Relaxed structures: I4/mmm Bi2O2Se(103) on Pnma Sb2Se3(101)

2 cells of Bi2O2Se(103) on 1 of Sb2Se3(101), with [010] along [010]; the film is strained by +2.8% and −1.1% in the plane and −0.3% along its normal. The learned potential PET-MAD placed the film on the substrate, for up to three pairs of terminations. DFT then relaxed up to 6 Å on each side of the interface, with the rest of the substrate held and the rest of the film rigid, and the same atoms of each slab alone.

The strained slab of I4/mmm Bi2O2Se(103) alone (32 Bi, 32 O and 16 Se atoms), relaxed in r2SCAN+rVV10:
80
Lattice="3.9915 0 0 0 16.7098 0 0 0 34.56" pbc="T T F"
O 2.873 6.136 6.828
O 1.149 14.491 6.827
Bi 2.872 3.966 7.4
Bi 1.149 12.321 7.399
Se 0.882 1.519 7.665
Bi 0.556 7.054 7.678
Se 3.139 9.874 7.666
Bi 3.465 15.408 7.676
O 0.885 4.847 8.195
O 3.135 13.202 8.195
O 2.928 3.666 9.593
O 1.096 12.021 9.592
Bi 2.989 1.385 10.027
Bi 1.039 9.741 10.027
Se 3.178 7.123 10.197
Se 0.842 15.477 10.196
Bi 0.895 4.479 10.476
Bi 3.13 12.834 10.476
O 0.941 2.304 10.985
O 3.081 10.658 10.985
O 3.01 0.984 12.386
O 1.014 9.339 12.386
Bi 1.014 7.069 12.926
Bi 3.01 15.424 12.926
Se 3.007 4.502 13.076
Se 1.012 12.857 13.076
Bi 1.016 1.873 13.218
Bi 3.012 10.228 13.218
O 3.008 7.984 13.762
O 1.012 16.339 13.762
O 1.014 6.687 15.189
O 3.01 15.042 15.189
Bi 1.014 4.417 15.73
Bi 3.01 12.772 15.73
Se 3.007 1.85 15.88
Se 1.012 10.205 15.88
Bi 3.012 7.576 16.022
Bi 1.016 15.931 16.022
O 3.008 5.332 16.565
O 1.012 13.687 16.565
O 1.014 4.035 17.993
O 3.01 12.39 17.993
Bi 1.014 1.765 18.534
Bi 3.01 10.12 18.534
Se 1.012 7.553 18.683
Se 3.007 15.908 18.683
Bi 3.012 4.924 18.826
Bi 1.016 13.279 18.826
O 3.008 2.68 19.369
O 1.012 11.035 19.369
O 1.014 1.383 20.797
O 3.01 9.738 20.797
Bi 3.01 7.468 21.337
Bi 1.014 15.823 21.337
Se 1.012 4.901 21.487
Se 3.007 13.256 21.487
Bi 3.012 2.272 21.629
Bi 1.016 10.627 21.629
O 3.008 0.028 22.173
O 1.012 8.383 22.173
O 2.997 7.06 23.568
O 1.002 15.415 23.568
Bi 2.929 4.865 24.063
Bi 0.934 13.22 24.063
Se 1.155 2.283 24.333
Se 3.15 10.638 24.333
Bi 0.965 7.963 24.537
Bi 2.961 16.318 24.537
O 0.969 5.706 24.959
O 2.965 14.061 24.959
O 2.917 4.521 26.362
O 0.921 12.876 26.362
Bi 2.556 2.27 26.846
Bi 0.56 10.625 26.846
Se 3.012 7.913 26.87
Se 1.016 16.268 26.87
Bi 0.886 5.356 27.152
Bi 2.882 13.711 27.152
O 0.889 3.216 27.708
O 2.885 11.571 27.708
